Relaxed structures from a DFT study of a Si dangling bond (backed by two O and one Si) near the interface of SiO2 on Si0.75Ge0.25(110) strained to Si

They can include metastable forms and reference structures, such as a clean host or a free molecule. Learned potentials proposed many of the starting structures, and made any amorphous part.

A reaction's end (Ge24H8NO73Si128, net moment 1 μB), relaxed in r2SCAN:
234
Lattice="10.8886 0 0 0 11.5491 0 -0.1192 0.8476 31.2664" pbc="T T T"
Si 1.482 0.312 0.624
Si 7.922 2.149 0.642
Si 1.491 4.087 0.563
Si 1.453 7.889 0.641
Si 2.848 6.025 0.688
Si 7.953 6.065 0.657
Si 2.717 9.872 0.698
Si 2.884 2.195 0.781
Si 6.671 4.122 0.846
Si 6.701 8.027 0.85
Si 8.062 9.928 0.814
Si 6.617 0.206 0.853
Si -0.004 0.294 2.506
Si 9.488 2.192 2.456
Si 0.007 4.111 2.464
Si 9.489 6.017 2.474
Ge 0.007 7.945 2.56
Si 9.531 9.917 2.622
Si 4.019 6.041 2.716
Si 3.978 9.897 2.687
Si 5.337 0.239 2.781
Si 4.035 2.172 2.791
Ge 5.388 4.113 2.815
Ge 5.384 7.989 2.796
Si 1.234 0.263 4.539
Si 8.156 2.186 4.464
Si 1.28 4.153 4.491
Si 8.194 6.039 4.499
Si 6.781 0.283 4.612
Ge 2.606 2.192 4.649
Si 2.66 6.041 4.605
Si 1.292 7.937 4.598
Ge 2.638 9.894 4.629
Ge 8.179 9.896 4.603
Si 6.853 4.122 4.656
Si 6.818 7.94 4.67
Si 10.85 0.241 6.506
Ge 9.469 2.168 6.475
Ge -0.022 4.151 6.494
Si 4.082 6.04 6.499
Si 9.494 6.086 6.465
Si 10.862 7.974 6.537
Si 5.457 0.254 6.555
Ge 4.079 2.207 6.587
Si 5.471 4.143 6.552
Si 5.432 7.967 6.568
Si 4.083 9.896 6.554
Si 9.514 9.886 6.577
Ge 8.126 6.065 8.424
Ge 1.351 0.269 8.461
Si 6.797 0.266 8.478
Si 2.706 2.223 8.527
Si 8.13 2.191 8.463
Si 1.34 4.11 8.47
Si 6.781 4.104 8.482
Ge 2.723 6.053 8.468
Si 1.345 8.001 8.457
Si 6.753 8.013 8.518
Si 2.746 9.878 8.491
Si 8.153 9.9 8.494
Si 9.507 2.193 10.382
Si -0.001 4.09 10.398
Ge 5.426 4.129 10.446
Si 4.095 6.097 10.422
Ge 9.561 6.072 10.394
Si 0.031 8.029 10.411
Si 4.05 9.871 10.448
Si 9.529 9.908 10.399
Si -0.019 11.825 10.429
Ge 5.418 11.821 10.431
Si 4.025 2.207 10.454
Si 5.443 7.998 10.474
Si 8.154 2.202 12.309
Si 1.341 4.114 12.332
Ge 2.697 6.077 12.343
Si 1.37 11.813 12.344
Si 2.699 2.198 12.387
Si 6.803 4.105 12.39
Ge 8.152 6.066 12.382
Si 1.328 8.033 12.369
Si 6.759 8.004 12.427
Si 2.733 9.905 12.402
Ge 8.177 9.911 12.374
Si 6.794 11.852 12.382
Ge 9.557 2.236 14.233
Si 4.088 2.191 14.293
Si 5.455 4.092 14.308
Si 0.035 4.173 14.276
Ge 4.136 6.086 14.31
Si 9.561 6.08 14.296
Si -0.013 8.002 14.298
Ge 0.046 11.798 14.338
Si 5.448 11.845 14.307
Si 5.454 8.055 14.395
Si 4.062 9.944 14.38
Si 9.511 9.89 14.362
Si 1.492 4.117 16.122
Si 6.782 4.111 16.233
Si 2.762 6.048 16.243
Ge 8.116 6.078 16.201
Si 8.102 9.931 16.249
Si 6.788 11.852 16.231
Si 2.818 2.192 16.258
Ge 8.24 2.216 16.254
Ge 1.371 8.006 16.266
Si 1.38 11.878 16.324
Si 6.722 8.042 16.398
Si 2.752 9.964 16.366
Si 0.234 4.203 18.038
Si 9.576 5.953 18.044
Si 10.717 8.011 18.116
Si 9.453 10.021 18.136
Si 4.163 2.212 18.207
Si 9.694 2.366 18.165
Si 5.494 4.143 18.194
Si 4.072 6.007 18.17
Si 5.49 11.819 18.174
Si 0.002 11.862 18.252
Si 5.31 7.97 18.354
Si 4.042 10.008 18.358
H 3.255 2.199 19.396
O 8.686 2.814 19.403
O 8.726 5.578 19.439
O 6.454 4.206 19.549
O 1.092 4.332 19.468
O 6.478 11.73 19.509
O 3.182 5.967 19.568
O 8.58 10.085 19.586
O 0.893 11.632 19.629
O 6.076 7.675 19.826
O 3.209 10.359 19.769
Si 8.017 4.189 19.937
Si 0.513 7.954 20.302
Si 1.969 5.322 20.395
Si 7.44 10.867 20.453
H 9.186 8.778 20.641
Si 1.842 10.715 20.56
O 1.064 6.573 20.933
O 1.163 9.279 20.938
H 9.262 7.169 21.098
N 9.755 8.063 21.124
Si 6.059 8.207 21.341
O 6.701 9.698 21.309
O 8.244 4.169 21.517
O 8.105 11.884 21.519
O 2.497 4.532 21.688
O 4.586 8.298 22.017
O 1.968 11.467 21.974
H 9.857 8.36 22.095
O 6.903 7.205 22.339
O 3.099 2.113 22.595
O 4.951 3.989 22.585
Si 3.354 3.702 22.747
Si 7.704 0.834 23.005
O 6.598 2.003 22.994
Si 8.696 4.587 22.985
O 9.101 6.17 23.077
Si 2.086 0.996 23.172
O 9.961 3.732 23.472
O 0.704 1.704 23.634
Si 6.064 3.392 23.613
Si 7.966 7.232 23.581
Si 4.401 8.372 23.629
O 8.367 8.816 23.713
O 9.029 1.287 23.78
O 7.026 11.158 23.779
O 7.351 4.346 23.866
O 3.164 9.308 24.019
Si 10.211 2.297 24.193
O 4.084 6.884 24.207
O 2.923 4.068 24.273
O 5.788 8.939 24.273
Si 7.197 9.722 24.445
O 2.672 11.798 24.487
O 0.753 10.115 24.865
O 5.312 3.234 25.046
Si 2.355 10.299 25.019
O 7.721 6.81 25.13
H 0.285 9.377 25.261
Si 3.877 3.796 25.566
Si 3.58 6.695 25.745
O 10.122 2.531 25.798
O 1.972 6.921 25.846
O 7.572 9.943 25.996
O 10.251 7.146 26.101
O 9.057 4.867 26.346
O 4.01 5.237 26.301
Si 8.781 6.458 26.324
O 3.228 2.69 26.524
O 2.834 10.038 26.545
H 6.627 12.263 26.511
O 4.326 7.853 26.576
Si 0.768 7.019 26.921
Si 9.448 3.423 26.973
Si 6.738 10.901 27.031
O 5.285 10.261 27.209
Si 4.04 9.268 27.31
O 8.108 2.782 27.624
O 8.15 7.043 27.679
O 1.351 1.315 27.791
O 0.969 8.321 27.842
O 0.821 5.763 27.904
Si 2.626 2.287 27.958
O 10.456 3.574 28.23
O 7.458 10.893 28.473
O 9.848 12.033 28.551
O 2.155 3.644 28.714
O 9.663 9.434 28.708
O 3.719 1.489 28.846
Si 0.766 4.462 28.844
O 7.372 4.943 28.911
O 3.826 8.861 28.861
Si 7.433 3.343 28.994
Si 7.412 6.54 29.023
Si 0.34 9.183 29.047
Si 0.523 12.126 28.965
O 5.907 2.839 29.065
O 5.905 7.136 29.079
O 1.097 10.615 29.109
Si 8.92 10.819 29.11
Si 4.784 2.065 29.922
Si 4.752 7.971 29.864
O 8.289 2.9 30.306
O 8.304 6.965 30.314
O 0.653 1.33 30.391
O 0.528 4.863 30.388
O 0.486 8.495 30.496
O 3.774 6.956 30.66
O 8.864 10.903 30.714
O 5.507 0.905 30.779
H 3.537 10.743 30.819
O 3.98 3.055 30.914
O 5.505 8.99 30.861
H 5.59 5.021 30.984

A reaction's end (Ge24H8NO73Si128, net moment 1 μB), relaxed in r2SCAN:
234
Lattice="10.8886 0 0 0 11.5491 0 -0.1192 0.8476 31.2664" pbc="T T T"
Si 1.504 4.101 0.542
Si 1.487 0.323 0.617
Si 7.933 2.158 0.625
Si 7.968 6.077 0.621
Si 1.459 7.9 0.649
Si 2.86 6.038 0.675
Si 2.723 9.883 0.695
Si 6.631 0.214 0.845
Si 2.895 2.205 0.763
Si 6.685 4.133 0.827
Si 6.711 8.033 0.835
Si 8.072 9.933 0.808
Si 9.497 2.203 2.447
Si 0.005 0.304 2.504
Si 0.019 4.121 2.451
Si 9.497 6.026 2.455
Ge 0.017 7.952 2.568
Si 9.542 9.925 2.618
Si 4.03 6.049 2.706
Si 3.99 9.906 2.682
Si 5.347 0.25 2.774
Si 4.045 2.183 2.777
Ge 5.404 4.123 2.8
Ge 5.396 7.995 2.787
Si 1.243 0.272 4.536
Si 8.164 2.195 4.456
Si 1.288 4.16 4.482
Si 8.204 6.045 4.483
Si 6.788 0.291 4.607
Ge 2.617 2.201 4.637
Si 6.86 4.13 4.647
Si 2.671 6.047 4.597
Si 1.304 7.945 4.602
Ge 2.649 9.903 4.626
Ge 8.187 9.905 4.596
Si 6.828 7.947 4.662
Si 10.856 0.247 6.501
Ge 9.472 2.171 6.47
Si 5.477 4.146 6.544
Ge -0.016 4.152 6.486
Si 4.087 6.044 6.496
Si 9.502 6.09 6.454
Si -0.021 7.981 6.539
Si 5.464 0.261 6.55
Ge 4.082 2.21 6.579
Si 5.44 7.973 6.562
Si 4.089 9.901 6.552
Si 9.517 9.892 6.57
Ge 8.132 6.065 8.413
Ge 1.354 0.27 8.46
Si 6.799 0.269 8.479
Si 2.709 2.223 8.519
Si 8.135 2.192 8.46
Si 1.343 4.11 8.468
Si 6.784 4.104 8.479
Ge 2.726 6.053 8.465
Si 1.347 7.999 8.461
Si 6.757 8.008 8.516
Si 2.747 9.877 8.49
Si 8.153 9.901 8.487
Si 4.023 2.205 10.45
Si 9.503 2.191 10.385
Si 0 4.091 10.399
Ge 5.428 4.127 10.444
Si 4.088 6.088 10.42
Ge 9.556 6.067 10.386
Si 0.03 8.024 10.413
Si 9.525 9.903 10.4
Si -0.021 11.822 10.428
Ge 5.417 11.819 10.434
Si 5.44 7.99 10.472
Si 4.047 9.867 10.459
Si 8.149 2.196 12.315
Si 1.335 4.106 12.339
Ge 2.693 6.07 12.346
Si 1.361 11.809 12.348
Si 2.694 2.191 12.379
Si 6.799 4.099 12.393
Ge 8.149 6.058 12.372
Si 1.323 8.024 12.385
Si 6.758 7.996 12.43
Si 2.726 9.903 12.412
Ge 8.174 9.904 12.371
Si 6.791 11.84 12.388
Si 4.081 2.178 14.28
Ge 9.535 2.222 14.251
Si 5.444 4.079 14.308
Si 0.022 4.157 14.282
Ge 4.116 6.073 14.329
Si 9.546 6.066 14.293
Si -0.014 7.987 14.324
Ge 0.033 11.787 14.337
Si 5.44 11.831 14.312
Si 5.453 8.036 14.401
Si 4.055 9.923 14.385
Si 9.503 9.874 14.354
Si 1.475 4.103 16.132
Si 2.8 2.18 16.23
Si 6.755 4.095 16.243
Ge 8.105 6.049 16.191
Si 8.103 9.921 16.243
Ge 8.22 2.2 16.277
Si 2.733 6.046 16.258
Ge 1.301 7.983 16.333
Si 6.772 11.835 16.252
Si 1.386 11.861 16.315
Si 6.729 8.02 16.403
Si 2.727 9.924 16.369
Si 9.555 5.876 18.037
Si 0.233 4.157 18.062
Si 9.433 10.07 18.142
Si 4.115 2.198 18.187
Si 9.685 2.329 18.192
Si 5.457 4.117 18.207
Si 4.045 5.999 18.196
Si 10.584 7.992 18.249
Si 5.449 11.818 18.2
Si 0.025 11.856 18.248
Si 5.317 7.944 18.371
Si 4.028 9.974 18.372
H 8.982 7.893 18.544
H 3.19 2.188 19.361
O 8.675 2.736 19.435
O 8.676 5.472 19.386
O 1.089 4.311 19.477
O 8.547 10.272 19.528
O 6.421 4.108 19.552
O 3.123 5.993 19.563
O 0.902 11.603 19.618
O 6.388 11.798 19.561
O 6.115 7.656 19.81
O 3.168 10.277 19.761
Si 7.983 4.112 19.955
Si 1.925 5.338 20.418
Si 0.276 7.93 20.516
Si 7.406 10.934 20.459
Si 1.807 10.65 20.57
H 9.01 7.305 20.918
O 0.99 6.542 20.959
O 1.099 9.249 20.952
H 9.204 8.918 21.13
N 9.637 8.015 21.281
Si 6.138 8.199 21.331
O 6.689 9.721 21.261
O 8.187 4.146 21.529
O 8.059 11.922 21.554
O 2.504 4.54 21.684
O 4.665 8.227 22.015
O 1.987 11.439 21.957
O 7.043 7.24 22.295
O 3.057 2.113 22.593
O 4.938 3.971 22.607
Si 3.338 3.697 22.755
Si 8.689 4.55 22.995
Si 7.664 0.81 23.062
O 6.578 1.995 23.056
O 9.2 6.08 23.095
Si 2.079 0.96 23.165
O 9.926 3.623 23.427
Si 8.189 7.302 23.472
O 0.678 1.619 23.642
Si 6.055 3.396 23.647
Si 4.461 8.325 23.622
O 8.435 8.905 23.712
O 6.953 11.133 23.8
O 8.995 1.203 23.864
O 7.349 4.335 23.894
O 3.218 9.273 23.981
Si 10.191 2.227 24.201
O 4.114 6.849 24.218
O 2.905 4.064 24.282
O 5.827 8.888 24.29
Si 7.218 9.7 24.461
O 2.698 11.769 24.471
H 0.369 9.205 24.786
O 0.79 10.066 24.805
O 7.847 6.879 25.035
Si 2.387 10.254 24.968
O 5.297 3.252 25.079
Si 3.855 3.801 25.578
O 10.14 2.527 25.8
Si 3.604 6.7 25.754
O 2.004 6.979 25.849
O 7.58 9.946 26.015
O 10.296 7.163 26.123
O 9.083 4.885 26.319
O 3.978 5.235 26.331
Si 8.815 6.482 26.27
H 6.653 0.731 26.528
O 3.206 2.69 26.533
O 2.845 10.006 26.508
O 4.373 7.845 26.586
Si 0.807 7.039 26.931
Si 9.464 3.444 26.951
Si 6.745 10.91 27.031
O 5.281 10.29 27.204
Si 4.057 9.27 27.289
O 8.123 2.806 27.61
O 8.139 7.035 27.628
O 1.352 1.304 27.806
O 0.893 5.752 27.879
O 1.002 8.303 27.906
Si 2.625 2.277 27.967
O 10.463 3.597 28.22
O 7.45 10.888 28.487
O 9.843 12.031 28.553
O 9.664 9.428 28.712
O 3.729 1.483 28.849
O 2.158 3.62 28.751
Si 0.784 4.469 28.831
O 3.838 8.877 28.849
O 7.371 4.953 28.921
Si 7.447 3.354 28.978
Si 7.425 6.552 28.985
Si 0.515 12.124 28.973
O 5.925 2.835 29.062
O 5.92 7.153 29.075
Si 0.338 9.182 29.068
O 1.09 10.616 29.143
Si 8.918 10.813 29.105
Si 4.762 7.989 29.847
Si 4.799 2.063 29.912
O 8.303 2.908 30.295
O 8.319 6.983 30.282
O 0.637 1.335 30.401
O 0.535 4.888 30.375
O 0.458 8.512 30.533
O 3.787 6.974 30.654
O 8.875 10.902 30.714
O 5.518 0.905 30.78
H 3.549 10.749 30.822
O 4.003 3.055 30.913
O 5.508 9.005 30.858
H 5.589 5.029 30.978

A reaction's end (Ge24H8NO73Si128, net moment 1 μB), relaxed in r2SCAN:
234
Lattice="10.8886 0 0 0 11.5491 0 -0.1192 0.8476 31.2664" pbc="T T T"
Si 1.482 0.312 0.624
Si 7.922 2.149 0.641
Si 1.491 4.087 0.563
Si 1.453 7.889 0.64
Si 2.849 6.024 0.688
Si 7.953 6.065 0.657
Si 2.717 9.872 0.698
Si 2.885 2.195 0.781
Si 6.671 4.122 0.846
Si 6.702 8.026 0.85
Si 8.062 9.928 0.814
Si 6.617 0.206 0.852
Si -0.004 0.294 2.506
Si 9.488 2.192 2.456
Si 0.007 4.11 2.464
Si 9.489 6.017 2.474
Ge 0.007 7.945 2.559
Si 9.531 9.917 2.622
Si 4.019 6.041 2.715
Si 3.978 9.897 2.687
Si 5.337 0.239 2.781
Si 4.034 2.171 2.791
Ge 5.388 4.112 2.814
Ge 5.384 7.989 2.796
Si 1.234 0.262 4.539
Si 8.156 2.186 4.464
Si 1.28 4.153 4.491
Si 8.194 6.038 4.499
Si 6.781 0.282 4.611
Ge 2.606 2.191 4.649
Si 2.66 6.041 4.605
Si 1.292 7.936 4.598
Ge 2.638 9.893 4.629
Ge 8.179 9.896 4.603
Si 6.853 4.122 4.656
Si 6.818 7.939 4.67
Si 10.85 0.24 6.505
Ge 9.469 2.167 6.475
Ge -0.022 4.15 6.494
Si 4.082 6.04 6.499
Si 9.494 6.085 6.465
Si 10.861 7.974 6.537
Si 5.457 0.253 6.555
Ge 4.079 2.206 6.587
Si 5.47 4.142 6.552
Si 5.432 7.967 6.568
Si 4.082 9.895 6.553
Si 9.513 9.886 6.577
Ge 8.125 6.065 8.424
Ge 1.35 0.268 8.461
Si 6.797 0.265 8.478
Si 2.706 2.222 8.527
Si 8.13 2.19 8.463
Si 1.34 4.109 8.47
Si 6.78 4.103 8.482
Ge 2.722 6.052 8.468
Si 1.344 8 8.457
Si 6.752 8.012 8.518
Si 2.745 9.878 8.491
Si 8.152 9.899 8.494
Si 9.506 2.192 10.382
Si -0.002 4.09 10.398
Ge 5.425 4.128 10.446
Si 4.094 6.096 10.422
Ge 9.561 6.072 10.394
Si 0.03 8.028 10.41
Si 4.05 9.87 10.448
Si 9.529 9.908 10.399
Si -0.02 11.824 10.429
Ge 5.418 11.82 10.431
Si 4.025 2.206 10.454
Si 5.443 7.997 10.474
Si 8.153 2.201 12.309
Si 1.34 4.113 12.332
Ge 2.697 6.076 12.343
Si 1.369 11.813 12.345
Si 2.699 2.197 12.387
Si 6.803 4.104 12.391
Ge 8.152 6.065 12.382
Si 1.327 8.032 12.369
Si 6.759 8.003 12.427
Si 2.733 9.904 12.401
Ge 8.177 9.911 12.374
Si 6.794 11.851 12.382
Ge 9.556 2.236 14.234
Si 4.087 2.191 14.294
Si 5.455 4.091 14.309
Si 0.035 4.172 14.276
Ge 4.136 6.085 14.31
Si 9.561 6.08 14.296
Si -0.013 8.002 14.297
Ge 0.046 11.798 14.338
Si 5.447 11.844 14.307
Si 5.453 8.055 14.395
Si 4.061 9.944 14.38
Si 9.511 9.889 14.363
Si 1.491 4.117 16.122
Si 6.781 4.111 16.234
Si 2.761 6.048 16.243
Ge 8.116 6.078 16.201
Si 8.102 9.93 16.249
Si 6.787 11.852 16.231
Si 2.817 2.192 16.259
Ge 8.239 2.216 16.255
Ge 1.371 8.006 16.265
Si 1.38 11.878 16.324
Si 6.722 8.042 16.398
Si 2.752 9.964 16.366
Si 0.233 4.203 18.038
Si 9.575 5.953 18.044
Si 10.717 8.011 18.117
Si 9.452 10.021 18.136
Si 4.162 2.212 18.207
Si 9.694 2.366 18.166
Si 5.493 4.143 18.194
Si 4.071 6.008 18.17
Si 5.49 11.819 18.174
Si 0.002 11.862 18.252
Si 5.311 7.97 18.354
Si 4.042 10.008 18.358
H 3.255 2.2 19.397
O 8.685 2.814 19.404
O 8.725 5.579 19.439
O 6.454 4.206 19.55
O 1.091 4.333 19.468
O 6.478 11.731 19.51
O 3.181 5.968 19.568
O 8.579 10.085 19.586
O 0.892 11.63 19.63
O 6.077 7.675 19.825
O 3.209 10.358 19.769
Si 8.016 4.189 19.937
Si 0.512 7.954 20.304
Si 1.968 5.322 20.395
Si 7.439 10.867 20.452
H 9.187 8.777 20.644
Si 1.842 10.714 20.56
O 1.064 6.573 20.934
O 1.164 9.279 20.939
H 9.262 7.17 21.102
N 9.756 8.063 21.127
Si 6.059 8.207 21.341
O 6.698 9.7 21.309
O 8.245 4.17 21.517
O 8.106 11.883 21.519
O 2.497 4.532 21.687
O 4.586 8.297 22.017
O 1.969 11.467 21.974
H 9.86 8.361 22.097
O 6.904 7.206 22.338
O 3.1 2.113 22.594
O 4.952 3.989 22.584
Si 3.355 3.702 22.746
Si 7.704 0.834 23.005
O 6.6 2.004 22.993
Si 8.697 4.588 22.985
O 9.101 6.17 23.078
Si 2.087 0.995 23.171
O 9.961 3.732 23.471
O 0.705 1.704 23.634
Si 6.065 3.392 23.613
Si 7.967 7.233 23.581
Si 4.401 8.372 23.63
O 8.366 8.818 23.712
O 9.03 1.286 23.78
O 7.025 11.159 23.779
O 7.351 4.347 23.866
O 3.164 9.308 24.02
Si 10.211 2.297 24.193
O 4.084 6.884 24.207
O 2.923 4.067 24.272
O 5.787 8.94 24.273
Si 7.197 9.723 24.445
O 2.674 11.798 24.486
O 0.754 10.116 24.865
O 5.312 3.233 25.045
Si 2.356 10.299 25.019
O 7.72 6.811 25.13
H 0.287 9.376 25.258
Si 3.878 3.795 25.566
Si 3.58 6.694 25.745
O 10.122 2.531 25.797
O 1.971 6.919 25.846
O 7.573 9.944 25.996
O 10.251 7.146 26.1
O 9.056 4.868 26.345
O 4.011 5.237 26.301
Si 8.78 6.458 26.323
O 3.229 2.69 26.524
O 2.835 10.039 26.546
H 6.626 12.264 26.512
O 4.325 7.852 26.576
Si 0.767 7.019 26.92
Si 9.448 3.424 26.972
Si 6.738 10.901 27.031
O 5.286 10.259 27.209
Si 4.04 9.268 27.31
O 8.108 2.782 27.623
O 8.151 7.043 27.678
O 1.351 1.316 27.791
O 0.968 8.323 27.84
O 0.819 5.766 27.906
Si 2.626 2.288 27.958
O 10.456 3.575 28.229
O 7.458 10.893 28.473
O 9.848 12.034 28.551
O 2.155 3.645 28.713
O 9.663 9.435 28.708
O 3.719 1.49 28.845
Si 0.765 4.463 28.844
O 7.372 4.943 28.91
O 3.826 8.861 28.861
Si 7.433 3.344 28.993
Si 7.413 6.54 29.022
Si 0.341 9.183 29.046
Si 0.523 12.127 28.964
O 5.907 2.839 29.065
O 5.905 7.137 29.079
O 1.097 10.615 29.108
Si 8.92 10.82 29.111
Si 4.784 2.065 29.922
Si 4.752 7.971 29.864
O 8.289 2.9 30.305
O 8.305 6.965 30.313
O 0.653 1.331 30.391
O 0.527 4.861 30.388
O 0.488 8.495 30.494
O 3.774 6.955 30.659
O 8.864 10.904 30.714
O 5.508 0.905 30.779
H 3.537 10.743 30.819
O 3.98 3.055 30.914
O 5.505 8.989 30.862
H 5.59 5.021 30.983

A reaction's end (Ge24H8NO73Si128, net moment 1 μB), relaxed in r2SCAN:
234
Lattice="10.8886 0 0 0 11.5491 0 -0.1192 0.8476 31.2664" pbc="T T T"
Si 1.501 4.098 0.542
Si 1.488 0.323 0.617
Si 7.931 2.157 0.629
Si 7.966 6.077 0.625
Si 1.459 7.9 0.645
Si 2.857 6.036 0.676
Si 2.722 9.882 0.696
Si 6.628 0.213 0.848
Si 2.894 2.205 0.766
Si 6.683 4.133 0.83
Si 6.709 8.034 0.835
Si 8.071 9.934 0.805
Si 9.495 2.202 2.45
Si 0.004 0.303 2.503
Si 0.017 4.121 2.453
Si 9.495 6.026 2.458
Ge 0.015 7.952 2.565
Si 9.539 9.925 2.617
Si 4.027 6.048 2.707
Si 3.987 9.905 2.684
Si 5.345 0.249 2.777
Si 4.043 2.183 2.78
Ge 5.402 4.123 2.802
Ge 5.394 7.995 2.787
Si 1.24 0.272 4.537
Si 8.161 2.195 4.458
Si 1.286 4.161 4.484
Si 8.201 6.045 4.486
Si 6.785 0.291 4.609
Ge 2.614 2.201 4.639
Si 6.857 4.13 4.649
Si 2.668 6.048 4.598
Si 1.3 7.945 4.602
Ge 2.646 9.903 4.628
Ge 8.184 9.905 4.597
Si 6.825 7.947 4.663
Si 10.853 0.247 6.503
Ge 9.469 2.172 6.472
Si 5.473 4.146 6.547
Ge -0.018 4.153 6.487
Si 4.084 6.045 6.497
Si 9.499 6.09 6.458
Si -0.024 7.982 6.54
Si 5.46 0.261 6.553
Ge 4.079 2.21 6.582
Si 5.437 7.973 6.563
Si 4.085 9.901 6.553
Si 9.514 9.892 6.572
Ge 8.129 6.065 8.417
Ge 1.35 0.271 8.463
Si 6.795 0.27 8.481
Si 2.706 2.224 8.523
Si 8.131 2.193 8.461
Si 1.339 4.111 8.471
Si 6.78 4.105 8.482
Ge 2.722 6.053 8.466
Si 1.343 7.999 8.463
Si 6.754 8.009 8.516
Si 2.743 9.878 8.492
Si 8.15 9.902 8.489
Si 9.497 2.192 10.387
Si -0.004 4.091 10.401
Ge 5.425 4.129 10.447
Si 4.084 6.089 10.421
Ge 9.551 6.067 10.392
Si 0.025 8.024 10.416
Si 9.521 9.905 10.403
Si -0.026 11.824 10.43
Ge 5.413 11.821 10.438
Si 4.019 2.207 10.456
Si 5.436 7.991 10.471
Si 4.044 9.868 10.46
Si 8.145 2.198 12.318
Si 1.329 4.108 12.342
Ge 2.688 6.07 12.345
Si 2.69 2.194 12.387
Si 6.794 4.1 12.399
Ge 8.145 6.06 12.381
Si 1.32 8.026 12.387
Si 6.754 7.999 12.427
Si 2.72 9.906 12.411
Ge 8.171 9.906 12.375
Si 1.355 11.811 12.351
Si 6.786 11.842 12.393
Si 4.072 2.18 14.294
Ge 9.533 2.223 14.254
Si 5.441 4.081 14.316
Si 0.017 4.161 14.287
Ge 4.114 6.074 14.324
Si 9.54 6.073 14.306
Si -0.016 7.989 14.328
Ge 0.03 11.788 14.343
Si 5.436 11.834 14.319
Si 5.442 8.04 14.391
Si 4.049 9.929 14.382
Si 9.498 9.874 14.36
Si 1.468 4.112 16.14
Si 2.788 2.182 16.247
Si 6.76 4.098 16.249
Ge 8.101 6.061 16.21
Si 8.097 9.916 16.25
Ge 8.218 2.2 16.279
Si 2.739 6.049 16.255
Ge 1.319 7.987 16.326
Si 6.771 11.835 16.256
Si 1.372 11.858 16.33
Si 6.711 8.025 16.388
Si 2.729 9.929 16.369
Si 0.211 4.2 18.063
Si 9.552 5.955 18.064
Si 4.117 2.2 18.198
Si 9.685 2.34 18.191
Si 5.461 4.12 18.209
Si 4.052 5.998 18.191
Si 10.713 7.995 18.23
Si 9.431 9.994 18.155
Si 5.449 11.817 18.203
Si -0.008 11.828 18.261
Si 5.311 7.95 18.368
Si 4.021 9.978 18.377
H 3.199 2.191 19.377
O 8.67 2.773 19.422
O 8.655 5.522 19.399
O 1.081 4.328 19.476
O 8.509 10.184 19.524
O 6.416 4.13 19.56
O 3.141 5.978 19.563
O 0.878 11.592 19.632
O 6.4 11.786 19.555
O 6.123 7.664 19.801
O 3.153 10.281 19.761
Si 7.981 4.144 19.954
Si 1.941 5.33 20.42
Si 0.34 7.929 20.493
Si 7.402 10.905 20.456
Si 1.8 10.657 20.585
H 9.075 7.196 20.879
O 1.033 6.543 20.984
H 9.173 8.838 20.98
O 1.101 9.261 21.004
N 9.66 7.972 21.167
Si 6.13 8.19 21.33
O 6.664 9.72 21.279
O 8.204 4.158 21.527
O 8.079 11.898 21.532
O 2.521 4.516 21.675
O 4.653 8.207 22.006
O 1.993 11.459 21.963
O 7.035 7.229 22.293
O 3.097 2.108 22.605
O 4.963 3.975 22.601
Si 3.364 3.695 22.754
Si 7.692 0.809 23.038
O 6.607 1.996 23.032
Si 8.705 4.558 22.994
O 9.197 6.096 23.095
Si 2.104 0.97 23.177
O 9.95 3.642 23.427
Si 8.164 7.292 23.485
H 0.56 7.605 23.489
Si 6.077 3.389 23.639
Si 4.457 8.322 23.614
O 0.712 1.645 23.658
O 8.432 8.892 23.697
O 9.031 1.21 23.822
O 6.984 11.141 23.794
O 7.368 4.329 23.894
O 3.214 9.272 23.969
Si 10.21 2.24 24.195
O 4.119 6.85 24.219
O 2.928 4.07 24.278
O 5.825 8.901 24.268
Si 7.224 9.702 24.447
H 0.449 9.231 24.45
O 2.722 11.772 24.479
O 0.8 10.042 24.834
O 7.83 6.872 25.045
Si 2.397 10.256 24.967
O 5.314 3.237 25.068
Si 3.878 3.798 25.574
O 10.131 2.526 25.795
Si 3.614 6.694 25.756
O 2.013 6.959 25.855
O 7.578 9.936 26.005
O 10.29 7.144 26.124
O 9.064 4.877 26.32
O 4.008 5.231 26.326
Si 8.809 6.476 26.276
H 6.654 0.722 26.513
O 3.221 2.691 26.529
O 2.859 10.013 26.505
O 4.378 7.845 26.583
Si 0.805 7.043 26.925
Si 9.46 3.44 26.951
Si 6.75 10.904 27.023
O 5.29 10.283 27.215
Si 4.061 9.268 27.29
O 8.125 2.797 27.617
O 8.136 7.034 27.633
O 1.358 1.31 27.8
O 0.888 5.766 27.891
O 1.005 8.311 27.893
Si 2.631 2.283 27.961
O 10.467 3.599 28.213
O 7.46 10.892 28.477
O 9.851 12.035 28.553
O 2.162 3.628 28.74
O 9.67 9.432 28.713
O 3.73 1.487 28.849
Si 0.784 4.473 28.828
O 3.836 8.871 28.848
O 7.377 4.95 28.925
Si 7.45 3.351 28.983
Si 7.425 6.549 28.99
Si 0.523 12.128 28.969
O 5.926 2.837 29.068
O 5.918 7.146 29.079
Si 0.346 9.185 29.059
O 1.098 10.62 29.138
Si 8.924 10.817 29.102
Si 4.76 7.984 29.848
Si 4.798 2.065 29.915
O 8.305 2.905 30.301
O 8.317 6.982 30.286
O 0.646 1.338 30.397
O 0.534 4.878 30.376
O 0.468 8.513 30.524
O 3.785 6.971 30.657
O 8.873 10.907 30.711
O 5.515 0.905 30.783
H 3.55 10.748 30.824
O 4.001 3.057 30.916
O 5.507 9.002 30.858
H 5.588 5.027 30.981
